Relaxed surfaces of Ru4Si3 (Pnma)

Miller indices refer to the conventional cell with roughly a = 5.2 Å, b = 4.0 Å, c = 17.1 Å. A slab's termination, or an adsorbate's site, needn't be the most stable one. Unless it was free, the lattice is the bulk crystal's, which may come from another functional.

A (017) slab (80 Ru and 60 Si atoms), relaxed in r2SCAN:
140
Lattice="5.1772 0 0 0 32.8709 0 0 0 23.2034" pbc="T T F"
Ru 4.581 9.908 7.306
Ru 3.185 26.344 7.306
Si 0.124 0.73 7.441
Si 1.782 2.96 7.426
Si 3.419 5.316 7.383
Si 5.142 7.573 7.392
Si 4.552 14.535 7.362
Si 2.465 17.166 7.441
Si 0.806 19.396 7.426
Si 4.346 21.751 7.383
Si 2.623 24.008 7.392
Si 3.214 30.97 7.362
Ru 2.701 0.6 7.517
Ru 4.326 3.011 7.508
Ru 0.923 5.298 7.496
Ru 2.567 7.673 7.483
Ru 0.809 12.144 7.461
Ru 5.065 17.036 7.517
Ru 3.439 19.446 7.508
Ru 1.665 21.734 7.496
Ru 0.021 24.109 7.483
Ru 1.78 28.58 7.461
Si 2.139 10.101 7.594
Ru 1.827 14.833 7.572
Si 0.45 26.537 7.594
Ru 0.762 31.268 7.572
Ru 3.38 12.414 7.662
Ru 4.386 28.849 7.662
Si 5.155 4.193 9.427
Ru 4.286 6.473 9.379
Ru 0.824 8.766 9.356
Si 4.542 11.137 9.409
Si 2.611 20.629 9.427
Ru 3.48 22.909 9.379
Ru 1.765 25.201 9.356
Si 3.224 27.572 9.409
Ru 0.918 1.802 9.467
Si 3.459 1.867 9.46
Ru 2.594 4.166 9.548
Si 1.821 6.566 9.518
Ru 5.174 13.597 9.52
Si 2.569 13.692 9.535
Si 0.826 15.952 9.483
Ru 1.671 18.237 9.467
Si 4.307 18.302 9.46
Ru 5.172 20.602 9.548
Si 0.767 23.002 9.518
Ru 2.592 30.033 9.52
Si 0.02 30.127 9.535
Si 1.763 32.388 9.483
Ru 3.47 15.967 9.625
Ru 4.296 32.402 9.625
Ru 3.4 9.05 9.683
Ru 1.79 11.396 9.742
Ru 4.366 25.485 9.683
Ru 0.798 27.831 9.742
Ru 4.428 3.01 11.412
Ru 0.82 5.365 11.353
Ru 3.338 19.446 11.412
Ru 1.768 21.8 11.353
Si 0.01 0.744 11.534
Si 4.563 7.736 11.463
Ru 1.66 14.801 11.537
Si 2.578 17.179 11.534
Si 3.203 24.172 11.463
Ru 0.928 31.236 11.537
Ru 2.577 0.771 11.571
Ru 5.166 10.159 11.633
Si 0.802 12.513 11.649
Si 4.375 14.852 11.554
Ru 0.011 17.206 11.571
Ru 2.6 26.594 11.633
Si 1.786 28.949 11.649
Si 3.391 31.287 11.554
Si 1.975 3.193 11.74
Si 2.599 10.186 11.669
Ru 3.517 12.564 11.667
Si 0.614 19.629 11.74
Si 5.167 26.621 11.669
Ru 4.249 28.999 11.667
Ru 1.839 7.919 11.791
Ru 0.749 24.355 11.791
Ru 3.409 5.565 11.85
Ru 4.357 22 11.85
Ru 0.811 1.88 13.521
Ru 3.387 15.969 13.462
Ru 1.777 18.315 13.521
Ru 4.379 32.405 13.462
Ru 1.707 11.398 13.578
Ru 0.881 27.834 13.578
Si 4.41 4.363 13.685
Ru 0.005 6.763 13.655
Si 0.87 9.063 13.743
Ru 3.506 9.128 13.736
Si 4.351 11.413 13.72
Si 2.608 13.673 13.668
Ru 0.003 13.768 13.683
Si 3.356 20.799 13.685
Ru 2.584 23.199 13.655
Si 1.718 25.498 13.743
Ru 4.259 25.563 13.736
Si 3.414 27.848 13.72
Si 5.157 30.108 13.668
Ru 2.585 30.203 13.683
Ru 3.412 2.164 13.847
Ru 1.697 4.456 13.824
Si 2.566 6.736 13.776
Si 0.636 16.228 13.795
Ru 4.353 18.599 13.847
Ru 0.891 20.892 13.824
Si 0.022 23.172 13.776
Si 1.953 32.664 13.795
Ru 1.797 14.951 15.542
Ru 0.792 31.387 15.542
Si 4.727 0.828 15.609
Ru 3.35 12.532 15.632
Si 3.039 17.264 15.609
Ru 4.415 28.968 15.632
Ru 5.156 3.256 15.72
Ru 3.512 5.631 15.708
Ru 1.738 7.919 15.695
Ru 0.113 10.329 15.686
Ru 4.368 15.221 15.743
Ru 2.61 19.692 15.72
Ru 4.254 22.067 15.708
Ru 0.851 24.354 15.695
Ru 2.476 26.765 15.686
Ru 3.397 31.656 15.743
Si 2.554 3.357 15.812
Si 0.831 5.614 15.821
Si 4.371 7.969 15.778
Si 2.712 10.199 15.762
Si 0.625 12.83 15.842
Si 0.035 19.792 15.812
Si 1.758 22.049 15.821
Si 3.395 24.405 15.778
Si 5.053 26.635 15.762
Si 1.963 29.266 15.842
Ru 1.992 1.021 15.897
Ru 0.596 17.457 15.897

A (210) slab (80 Ru and 60 Si atoms), relaxed in r2SCAN:
140
Lattice="9.5423 0 0 0 17.1295 0 0 0 25.5447" pbc="T T F"
Ru 0.66 3.995 7.384
Ru 5.431 4.569 7.384
Si 7.91 3.284 7.475
Si 3.139 5.281 7.475
Ru 3.358 2.8 7.646
Ru 8.13 5.765 7.646
Si 1.235 1.738 8.026
Ru 6.011 1.901 8.048
Ru 1.239 6.664 8.048
Si 6.006 6.827 8.026
Si 3.937 0.572 8.329
Ru 8.584 0.609 8.333
Ru 3.813 7.956 8.333
Si 8.708 7.992 8.329
Si 1.621 9.061 8.61
Si 6.392 16.633 8.61
Ru 6.489 9.107 8.692
Ru 1.718 16.587 8.692
Si 4.317 10.268 8.957
Ru 9.053 10.306 9.047
Ru 4.281 15.388 9.047
Si 9.088 15.426 8.957
Ru 2.168 11.341 9.326
Ru 6.939 14.353 9.326
Si 7.088 11.868 9.443
Si 2.317 13.826 9.443
Ru 6.885 4.097 9.477
Ru 2.114 4.468 9.477
Ru 4.678 12.636 9.522
Ru 9.449 13.059 9.522
Si 4.629 3.16 9.616
Si 9.4 5.405 9.616
Ru 9.46 2.882 9.767
Ru 4.689 5.682 9.767
Si 7.356 1.798 10.128
Si 2.585 6.767 10.128
Ru 2.583 1.812 10.168
Ru 7.354 6.753 10.168
Si 0.436 0.593 10.411
Si 5.207 7.972 10.411
Ru 5.191 0.597 10.493
Ru 0.419 7.968 10.493
Si 7.793 9.151 10.746
Si 3.022 16.543 10.746
Ru 3.06 9.068 10.836
Ru 7.831 16.627 10.836
Si 0.886 10.308 11.066
Ru 5.623 10.385 11.083
Ru 0.852 15.309 11.083
Si 5.657 15.386 11.066
Ru 8.313 11.414 11.528
Si 3.529 11.686 11.503
Si 8.3 14.009 11.503
Ru 3.541 14.281 11.528
Ru 3.536 4.022 11.62
Ru 8.307 4.543 11.62
Ru 1.302 12.624 11.684
Ru 6.074 13.07 11.684
Si 1.224 3.196 11.802
Si 5.995 5.369 11.802
Ru 6.111 2.876 11.947
Ru 1.34 5.689 11.947
Si 3.968 1.785 12.321
Ru 8.747 1.822 12.323
Ru 3.976 6.743 12.323
Si 8.739 6.78 12.321
Ru 1.764 0.516 12.548
Ru 6.535 8.049 12.548
Si 6.574 0.59 12.656
Si 1.802 7.975 12.656
Si 4.373 9.155 12.888
Si 9.144 16.54 12.888
Ru 9.183 9.081 12.996
Ru 4.412 16.613 12.996
Si 6.979 10.35 13.223
Ru 2.2 10.387 13.222
Si 2.208 15.344 13.223
Ru 6.971 15.307 13.222
Ru 4.836 11.441 13.598
Ru 0.064 14.254 13.598
Si 0.18 11.76 13.743
Si 4.951 13.934 13.743
Ru 0.102 4.059 13.861
Ru 4.873 4.506 13.861
Ru 7.411 12.587 13.924
Ru 2.64 13.107 13.924
Ru 2.634 2.849 14.016
Si 7.417 3.121 14.042
Si 2.646 5.444 14.042
Ru 7.405 5.716 14.016
Si 0.518 1.744 14.478
Ru 5.324 1.821 14.462
Ru 0.553 6.744 14.462
Si 5.289 6.821 14.478
Ru 7.887 0.503 14.709
Ru 3.116 8.062 14.709
Si 3.153 0.587 14.799
Si 7.925 7.978 14.799
Si 0.968 9.158 15.133
Ru 5.756 9.162 15.052
Ru 0.985 16.532 15.052
Si 5.739 16.537 15.133
Si 3.591 10.363 15.417
Ru 8.364 10.376 15.377
Ru 3.592 15.318 15.377
Si 8.362 15.332 15.417
Ru 1.487 11.447 15.778
Ru 6.258 14.247 15.778
Si 6.318 11.725 15.928
Si 1.547 13.97 15.928
Ru 6.269 4.071 16.023
Ru 1.498 4.494 16.023
Si 3.859 3.303 16.101
Si 8.63 5.262 16.101
Ru 4.062 12.661 16.068
Ru 8.833 13.033 16.068
Ru 8.779 2.776 16.219
Ru 4.008 5.788 16.219
Ru 1.894 1.741 16.498
Ru 6.665 6.823 16.498
Si 6.63 1.704 16.588
Si 1.859 6.861 16.588
Ru 4.457 0.542 16.853
Si 9.326 0.496 16.935
Ru 9.229 8.022 16.853
Si 4.554 8.069 16.935
Si 7.009 9.137 17.216
Ru 2.363 9.174 17.212
Ru 7.134 16.521 17.212
Si 2.238 16.557 17.216
Si 0.17 10.303 17.519
Ru 4.936 10.466 17.497
Ru 0.165 15.228 17.497
Si 4.941 15.391 17.519
Ru 7.588 11.365 17.899
Ru 2.817 14.33 17.899
Si 3.036 11.849 18.07
Si 7.808 13.846 18.07
Ru 0.744 12.56 18.16
Ru 5.516 13.134 18.16

A (010) slab (48 Ru and 36 Si atoms), relaxed in r2SCAN:
84
Lattice="5.1772 0 0 0 17.1295 0 0 0 24.4396" pbc="T T F"
Si 5.008 10.406 7.12
Si 2.419 15.288 7.12
Ru 1.734 0.629 7.222
Si 4.327 0.652 7.174
Ru 3.476 3.038 7.224
Ru 0.887 5.527 7.224
Si 1.738 7.912 7.174
Ru 4.323 7.936 7.222
Si 0.878 3.02 7.288
Si 3.467 5.545 7.288
Ru 2.514 10.342 7.261
Ru 0.768 12.637 7.34
Ru 3.357 13.057 7.34
Ru 5.103 15.353 7.261
Si 2.655 1.795 9.144
Si 0.066 6.77 9.144
Si 3.41 9.119 9.149
Si 0.822 16.575 9.149
Ru 0.014 1.817 9.221
Ru 2.603 6.748 9.221
Ru 0.877 9.084 9.231
Ru 4.345 11.392 9.208
Si 1.913 11.698 9.22
Si 4.501 13.996 9.22
Ru 1.756 14.302 9.208
Ru 3.466 16.61 9.231
Ru 1.812 4.059 9.302
Ru 4.401 4.505 9.302
Ru 1.68 0.533 11.209
Si 4.37 0.555 11.223
Ru 3.437 2.801 11.228
Ru 0.848 5.764 11.228
Si 1.781 8.01 11.223
Ru 4.269 8.032 11.209
Si 5.149 10.314 11.214
Ru 2.546 10.376 11.2
Ru 0.797 12.593 11.2
Ru 3.386 13.101 11.2
Ru 5.135 15.318 11.2
Si 2.56 15.38 11.214
Si 0.674 3.208 11.259
Si 3.262 5.357 11.259
Si 2.617 1.749 13.225
Ru 0.042 1.812 13.24
Ru 1.791 4.029 13.239
Ru 4.38 4.536 13.239
Si 0.028 6.816 13.225
Ru 2.631 6.753 13.24
Ru 0.908 9.098 13.23
Si 3.396 9.119 13.216
Ru 4.329 11.366 13.212
Si 1.915 11.772 13.18
Si 4.504 13.922 13.18
Ru 1.741 14.329 13.212
Si 0.807 16.575 13.216
Ru 3.497 16.597 13.23
Ru 0.777 12.624 15.138
Ru 3.365 13.07 15.138
Ru 1.712 0.519 15.208
Ru 3.421 2.827 15.231
Si 0.676 3.133 15.22
Si 3.265 5.432 15.22
Ru 0.832 5.738 15.231
Ru 4.3 8.046 15.208
Ru 2.575 10.381 15.219
Ru 5.163 15.313 15.219
Si 4.356 0.554 15.291
Si 1.767 8.01 15.291
Si 5.111 10.36 15.295
Si 2.523 15.335 15.295
Ru 1.82 4.072 17.099
Ru 4.409 4.493 17.099
Ru 0.075 1.777 17.178
Ru 2.663 6.788 17.178
Ru 0.854 9.193 17.218
Si 1.71 11.585 17.152
Ru 4.29 11.603 17.215
Ru 1.701 14.091 17.215
Si 4.299 14.11 17.152
Ru 3.443 16.501 17.218
Si 2.758 1.842 17.32
Si 0.169 6.723 17.32
Si 3.439 9.217 17.265
Si 0.851 16.477 17.265

A (102) slab (48 Ru and 36 Si atoms), relaxed in r2SCAN:
84
Lattice="4.0078 0 0 0 20.0159 0 0 0 27.7388" pbc="T T F"
Si 1.002 2.383 7.451
Ru 3.006 4.219 7.796
Ru 1.002 19.659 7.866
Ru 3.006 7.172 8.233
Si 1.002 8.659 8.221
Si 1.002 5.637 8.307
Si 1.002 17.155 8.254
Ru 3.006 10.065 8.483
Si 1.002 11.612 8.55
Ru 3.006 1.623 8.56
Ru 3.006 12.945 8.737
Ru 1.002 14.717 8.706
Si 3.006 19.204 9.086
Ru 3.006 16.796 9.338
Ru 1.002 3.41 9.578
Si 1.002 0.935 9.898
Ru 3.006 5.26 10.189
Ru 1.002 7.197 10.215
Si 3.006 8.526 10.343
Si 3.006 14.562 10.444
Ru 1.002 10.052 10.527
Ru 1.002 18.511 10.463
Si 3.006 11.448 10.643
Si 3.006 2.865 10.753
Ru 1.002 12.93 10.788
Ru 1.002 15.731 11.061
Ru 3.006 0.458 11.198
Si 1.002 5.183 11.636
Si 3.006 17.592 11.649
Ru 1.002 2.237 12.195
Ru 3.006 6.977 12.21
Ru 3.006 9.784 12.585
Si 1.002 19.832 12.61
Si 1.002 11.265 12.669
Si 1.002 8.273 12.773
Ru 3.006 12.66 12.849
Ru 3.006 4.243 12.86
Si 1.002 14.213 12.963
Ru 3.006 15.522 13.074
Ru 1.002 17.469 13.056
Si 3.006 1.758 13.505
Ru 3.006 19.352 13.821
Ru 1.002 6.02 13.918
Si 1.002 3.599 14.234
Ru 3.006 7.904 14.682
Ru 1.002 9.85 14.665
Si 3.006 11.16 14.776
Ru 1.002 1.114 14.878
Ru 1.002 12.712 14.89
Si 3.006 17.1 14.965
Si 3.006 5.54 15.129
Si 3.006 14.108 15.07
Ru 1.002 15.589 15.154
Ru 3.006 3.12 15.544
Ru 1.002 18.395 15.529
Si 3.006 0.174 16.103
Si 1.002 7.781 16.09
Ru 1.002 4.899 16.541
Ru 3.006 9.642 16.678
Si 1.002 2.491 16.985
Ru 3.006 12.443 16.951
Si 1.002 13.925 17.096
Ru 3.006 15.32 17.212
Ru 3.006 6.861 17.276
Si 1.002 10.811 17.294
Si 1.002 16.846 17.396
Ru 1.002 0.097 17.55
Ru 3.006 18.175 17.523
Si 3.006 4.422 17.84
Ru 3.006 1.947 18.161
Ru 1.002 8.576 18.4
Si 1.002 6.168 18.653
Ru 3.006 10.656 19.033
Ru 1.002 12.427 19.002
Ru 1.002 3.733 19.179
Si 3.006 13.761 19.189
Ru 1.002 15.307 19.256
Si 3.006 19.736 19.432
Si 3.006 8.218 19.485
Si 3.006 16.713 19.518
Ru 1.002 18.201 19.506
Ru 1.002 1.137 19.943
Ru 3.006 5.713 19.873
Si 3.006 2.974 20.288

A (212) slab (80 Ru and 60 Si atoms), relaxed in r2SCAN:
140
Lattice="9.5423 0 0 -2.809 17.673 0 0 0 24.7403" pbc="T T F"
Si 3.109 8.627 7.414
Ru 7.849 8.539 7.541
Ru 2.93 13.347 7.843
Ru 6.69 4.133 8.001
Si 1.724 4.623 8.044
Ru 3.989 5.459 7.977
Ru 0.979 9.661 8.006
Si 5.904 9.743 8.007
Si 4.523 3.143 8.149
Si -2.024 13.802 8.109
Si 0.158 0.836 8.162
Si 7.325 1.832 8.173
Ru 2.38 1.891 8.23
Ru -0.208 3.243 8.247
Ru -0.811 5.953 8.212
Si 6.4 6.524 8.158
Si 0.154 17.187 8.249
Ru 5.085 0.756 8.293
Ru 5.065 14.441 8.256
Ru 0.533 14.818 8.279
Si 2.801 15.777 8.406
Ru -2.031 16.16 8.368
Ru 4.856 17.122 8.39
Ru 3.671 10.678 8.49
Ru 1.904 7.014 8.642
Si -1.165 10.657 8.58
Si 1.5 11.749 9.035
Ru 4.669 7.979 9.119
Ru 6.286 11.839 9.099
Si -0.222 8.043 9.331
Ru -0.601 12.727 9.739
Si 2.397 9.12 9.911
Si 4.132 12.929 9.921
Si 7.939 4.194 10.016
Ru 3.261 3.834 10.107
Ru 5.458 5.486 10.147
Ru 7.08 9.205 10.15
Si 3.805 1.433 10.233
Si 1.17 2.657 10.234
Ru 0.663 5.035 10.172
Si 6.388 0.212 10.289
Ru 8.569 1.399 10.31
Ru 5.94 2.671 10.267
Ru 1.89 13.807 10.292
Ru 1.432 16.564 10.312
Si 6.248 16.678 10.338
Ru 1.679 0.23 10.409
Ru 6.644 14.287 10.372
Si -0.678 15.26 10.377
Si 3.205 6.32 10.548
Si 4.924 10.196 10.48
Ru 4.125 15.489 10.527
Ru 0.215 10.153 10.687
Ru 8.047 6.6 10.817
Ru 2.807 11.242 11.203
Si 7.589 11.273 11.166
Ru 1.164 7.501 11.366
Si 5.927 7.466 11.459
Ru 5.445 12.191 11.834
Ru 3.787 8.573 11.855
Si 0.756 12.442 12.039
Si 4.602 3.63 12.142
Si -1.026 8.611 12.107
Ru 6.894 4.498 12.172
Ru 5.126 0.811 12.271
Si 7.333 2.138 12.319
Ru 2.579 2.181 12.334
Ru -0.056 3.271 12.273
Ru 2.113 4.98 12.334
Si 0.399 0.871 12.379
Ru -1.555 13.228 12.406
Ru -2.022 16.027 12.406
Si 2.767 16.07 12.421
Si 0.158 17.337 12.362
Ru 0.613 14.937 12.467
Ru 4.974 17.397 12.469
Si 1.584 9.597 12.633
Ru 3.206 13.71 12.568
Si 5.498 14.578 12.598
Si -0.198 5.766 12.702
Ru 4.655 6.017 12.907
Ru 6.313 9.635 12.886
Si 4.173 10.743 13.281
Ru -0.606 10.707 13.374
Ru 7.293 6.966 13.538
Si 2.511 6.935 13.575
Ru 2.053 11.608 13.923
Ru 0.342 8.055 14.054
Ru 5.975 2.719 14.213
Si 6.895 11.888 14.192
Ru 1.687 0.306 14.332
Si 5.176 8.012 14.26
Si 3.852 1.53 14.402
Ru 8.667 1.645 14.428
Si 1.236 2.948 14.363
Ru 3.456 3.922 14.368
Ru 8.21 4.401 14.448
Ru 1.53 16.809 14.43
Si 6.521 0.323 14.451
Ru 4.16 15.537 14.473
Si -0.612 15.551 14.507
Si 6.294 16.775 14.507
Ru 3.02 9.003 14.591
Ru 4.642 12.722 14.593
Ru -0.105 13.173 14.569
Ru 6.839 14.374 14.633
Si 2.161 14.014 14.725
Si 5.968 5.279 14.819
Si 7.703 9.088 14.829
Ru 1.159 5.481 15.002
Si 0.779 10.165 15.41
Ru 3.814 6.369 15.641
Ru 5.431 10.229 15.621
Si -0.942 6.459 15.705
Ru -1.346 11.194 16.098
Si 1.723 7.551 16.16
Si 7.299 2.431 16.334
Ru 6.429 7.53 16.25
Ru 5.244 1.086 16.351
Ru 2.589 2.048 16.372
Ru 5.015 17.452 16.448
Si 0.403 1.021 16.491
Ru 0.025 3.39 16.461
Ru 5.035 3.767 16.484
Ru 1.369 12.255 16.528
Ru 0.766 14.965 16.493
Ru -1.822 16.317 16.51
Si 2.581 4.406 16.631
Si 3.7 11.684 16.582
Si 5.577 15.065 16.591
Si 2.775 16.376 16.567
Si 0.399 17.373 16.578
Ru -0.421 8.548 16.735
Si 4.196 8.465 16.734
Si -1.166 13.585 16.696
Ru 3.41 14.075 16.74
Ru 6.111 12.749 16.763
Ru 7.169 4.861 16.898
Ru 2.251 9.669 17.199
Si 6.991 9.582 17.326

A (211) slab (80 Ru and 60 Si atoms), relaxed in r2SCAN with the first 55 atoms held:
140
Lattice="9.5423 0 0 3.3666 17.267 0 0 0 25.5662" pbc="T T F"
Ru 8.008 13.036 10.696
Si 5.546 14.311 10.739
Ru 3.236 13.517 10.757
Ru 3.722 8.434 10.869
Si 8.557 8.35 10.958
Si 11.086 9.465 11.324
Ru 6.378 9.38 11.412
Si 4.554 3.504 11.542
Ru 6.864 4.297 11.524
Ru 9.425 3.04 11.639
Ru 2.092 4.779 11.585
Si 9.325 5.543 11.801
Si 7.308 1.961 11.922
Si 4.196 10.6 11.885
Ru 8.953 10.658 11.87
Ru 2.551 2.014 11.951
Ru 4.654 5.967 12.011
Ru 5.126 0.663 12.075
Si 0.419 0.722 12.182
Si 6.315 16.818 12.257
Ru 11.622 11.574 12.428
Ru 11.149 16.878 12.364
Ru 4.182 15.527 12.488
Si 8.967 15.58 12.517
Si 2.537 6.941 12.554
Ru 7.322 6.883 12.569
Si 6.951 11.998 12.638
Ru 6.851 14.5 12.799
Ru 4.641 12.762 12.853
Ru 9.412 13.244 12.914
Si 11.722 14.037 12.897
Ru 9.897 8.161 13.026
Si 5.19 8.076 13.115
Si 7.719 9.191 13.481
Ru 3.012 9.106 13.57
Si 1.187 3.23 13.699
Ru 3.497 4.023 13.682
Ru 8.268 4.505 13.743
Ru 6.058 2.767 13.797
Si 5.958 5.269 13.958
Si 10.372 10.326 14.042
Ru 5.586 10.384 14.027
Si 3.942 1.687 14.079
Ru 8.727 1.74 14.108
Ru 1.759 0.389 14.232
Ru 1.287 5.693 14.168
Si 6.594 0.449 14.339
Si 12.49 16.545 14.414
Ru 7.783 16.604 14.521
Ru 8.255 11.3 14.585
Ru 10.358 15.253 14.645
Ru 3.956 6.609 14.726
Si 8.713 6.667 14.711
Si 5.601 15.306 14.674
Si 3.584 11.724 14.795
Si 1.691 4.091 7.3
Ru 4.01 4.789 7.307
Ru 6.693 3.538 7.44
Ru 8.744 5.362 7.391
Si 6.432 6.027 7.533
Si 4.551 2.453 7.673
Ru 9.348 2.621 7.713
Ru 1.929 6.505 7.81
Ru 2.384 1.237 7.871
Si 7.278 1.239 7.854
Si 0.159 0.183 7.983
Ru 5.057 0.089 8.124
Si 6.263 16.166 8.25
Ru 4.555 7.365 8.315
Si 9.361 7.512 8.326
Ru 11.002 16.109 8.342
Ru 9.085 12.262 8.352
Si 4.084 12.744 8.542
Ru 4.103 15.111 8.496
Ru 11.216 13.445 8.589
Ru 6.67 13.826 8.59
Si 8.949 14.752 8.573
Ru 7.157 8.591 8.794
Si 2.455 8.673 8.766
Si 4.974 9.653 9.198
Ru 9.79 9.709 9.296
Si 7.965 3.691 9.426
Ru 10.217 4.619 9.4
Ru 5.445 5 9.448
Ru 3.243 3.373 9.52
Si 1.158 2.228 9.746
Si 3.188 5.894 9.707
Si 7.623 10.804 9.678
Ru 2.865 10.917 9.711
Ru 5.909 2.268 9.827
Ru 8.021 6.175 9.892
Si 3.783 1.017 9.963
Ru 8.519 0.998 9.985
Si 9.725 17.087 10.148
Ru 5.527 11.823 10.221
Ru 5.001 17.147 10.248
Si 5.918 7.219 10.38
Ru 10.689 7.167 10.441
Si 10.312 12.156 10.445
Ru 7.568 15.783 10.383
Si 12.401 15.891 10.357
Ru 10.274 14.76 10.683
Ru 3.494 14.187 14.912
Ru 6.092 12.951 15.035
Si 8.343 13.829 15.022
Ru 6.514 7.861 15.111
Ru 10.834 12.496 15.06
Si 1.785 7.816 15.249
Ru 9.155 8.863 15.603
Si 4.359 8.897 15.694
Ru 2.651 2.507 15.923
Si 7.315 2.937 15.901
Ru 9.687 3.765 15.876
Ru 4.895 4.162 15.914
Si 0.502 1.367 16.186
Ru 5.319 1.468 16.164
Si 2.527 4.976 16.161
Si 6.957 10.022 16.199
Ru 2.17 10.122 16.246
Ru 7.89 0.15 16.341
Ru 7.392 5.387 16.264
Si 3.174 0.176 16.447
Ru 4.384 16.275 16.58
Si 9.02 16.349 16.615
Ru 10.055 6.365 16.745
Ru 4.859 11.111 16.748
Ru 6.971 14.964 16.724
Si 5.221 6.39 16.8
Si 11.746 15.07 16.779
Ru 9.591 14.036 17.031
Si 9.935 11.616 17.144
Ru 7.584 12.234 17.08
Si 5.07 13.568 17.107
Ru 2.78 12.793 17.2
Si 7.966 7.521 17.292
Ru 3.054 7.551 17.269
Ru 5.785 8.512 17.722
Si 10.372 8.622 17.68
Si 3.673 9.637 18.134
Ru 8.368 9.814 18.1

A (211) slab (80 Ru and 60 Si atoms), relaxed in r2SCAN:
140
Lattice="9.5423 0 0 3.3666 17.267 0 0 0 24.8403" pbc="T T F"
Ru 10.211 4.49 7.522
Si 4.884 9.863 7.463
Ru 9.894 9.955 7.475
Ru 3.34 3.239 7.649
Si 7.907 3.78 7.561
Ru 5.374 5.024 7.637
Si 3.077 5.735 7.738
Si 1.188 2.179 7.893
Si 7.79 10.991 7.903
Ru 6.012 2.33 7.966
Ru 2.836 10.932 7.959
Si 3.946 0.983 8.065
Ru 8.564 0.979 8.097
Ru 8.144 6.187 8.056
Si 9.732 17.149 8.214
Ru 5.577 11.925 8.335
Ru 5.084 17.113 8.299
Si 12.484 15.905 8.433
Ru 10.776 7.097 8.52
Si 10.37 12.336 8.53
Ru 7.632 15.881 8.509
Si 6.019 7.094 8.562
Ru 8.055 13.197 8.715
Ru 3.208 13.461 8.72
Si 5.622 14.359 8.734
Ru 10.309 14.826 8.675
Ru 3.877 8.26 8.895
Si 8.74 8.392 8.898
Ru 6.529 9.346 9.292
Si 11.224 9.406 9.394
Si 4.608 3.42 9.654
Ru 6.875 4.334 9.653
Ru 2.116 4.698 9.655
Ru 9.447 3.101 9.755
Si 4.285 10.556 9.881
Si 7.354 1.966 10.011
Si 9.419 5.643 9.964
Ru 8.969 10.662 9.998
Si 0.428 0.748 10.149
Ru 2.573 1.989 10.051
Ru 5.189 0.735 10.227
Ru 4.66 5.882 10.185
Si 6.379 16.822 10.338
Ru 11.671 11.604 10.497
Ru 4.224 15.524 10.519
Si 9.02 15.62 10.528
Ru 11.198 16.856 10.458
Si 2.531 6.897 10.595
Si 6.921 11.948 10.565
Ru 7.306 6.927 10.699
Ru 4.647 12.783 10.824
Si 11.685 14.175 10.821
Ru 6.901 14.483 10.847
Ru 9.448 13.256 10.879
Si 5.183 8.078 11.068
Ru 9.907 8.133 11.079
Si 7.746 9.196 11.541
Ru 3.021 9.089 11.554
Si 1.206 3.177 11.815
Ru 3.506 3.998 11.768
Ru 8.301 4.516 11.808
Ru 6.09 2.823 11.931
Ru 5.604 10.328 11.969
Si 6.002 5.33 12.132
Si 10.367 10.328 12.059
Si 3.96 1.688 12.169
Ru 8.744 1.735 12.168
Ru 1.312 5.647 12.233
Ru 1.755 0.395 12.258
Si 6.576 0.471 12.368
Si 12.508 16.523 12.472
Ru 8.23 11.346 12.608
Ru 7.787 16.598 12.582
Si 3.54 11.663 12.708
Si 5.583 15.305 12.671
Ru 10.341 15.258 12.672
Si 8.718 6.665 12.781
Ru 3.939 6.665 12.871
Ru 3.452 14.171 12.909
Ru 10.784 12.478 13.033
Si 8.336 13.816 13.025
Ru 6.036 12.995 13.073
Si 1.797 7.797 13.299
Ru 6.521 7.905 13.286
Si 4.359 8.915 13.773
Ru 9.178 8.86 13.761
Ru 2.642 2.51 13.993
Si 7.4 2.818 14.02
Ru 9.637 3.737 13.961
Ru 4.895 4.21 14.017
Ru 2.237 10.066 14.141
Si 7.011 10.096 14.246
Si 0.523 1.373 14.313
Ru 5.318 1.469 14.321
Si 2.621 5.045 14.276
Ru 7.413 5.389 14.343
Ru 7.887 0.138 14.382
Si 3.163 0.171 14.502
Ru 4.354 16.258 14.613
Ru 4.883 11.111 14.656
Si 9.115 16.245 14.691
Ru 10.115 6.332 14.843
Ru 6.97 15.004 14.789
Si 11.731 15.027 14.83
Si 9.666 11.35 14.877
Si 5.258 6.437 14.96
Ru 9.638 13.892 15.085
Ru 7.426 12.295 15.186
Ru 2.667 12.659 15.187
Si 4.934 13.573 15.186
Si 7.86 7.587 15.446
Ru 3.014 7.648 15.548
Si 10.345 8.601 15.942
Ru 5.666 8.733 15.945
Si 3.92 2.634 16.106
Ru 6.335 3.532 16.121
Ru 1.487 3.796 16.125
Ru 8.776 2.167 16.165
Ru 1.91 1.112 16.331
Si 8.715 4.657 16.31
Si 3.523 9.899 16.278
Ru 8.308 9.896 16.32
Si 6.6 1.089 16.407
Ru 3.966 5.068 16.506
Ru 7.825 17.148 16.541
Si 12.719 17.111 16.626
Ru 10.521 16.015 16.744
Ru 10.941 10.806 16.785
Si 5.596 16.011 16.775
Si 1.752 6.002 16.938
Ru 6.706 6.062 16.882
Ru 3.53 14.663 16.874
Si 8.354 14.814 16.947
Si 6.465 11.258 17.102
Ru 4.168 11.969 17.204
Ru 6.202 13.754 17.191
Ru 8.873 12.503 17.318
Si 11.177 13.213 17.28
Ru 9.191 7.038 17.365
Si 4.658 7.131 17.377
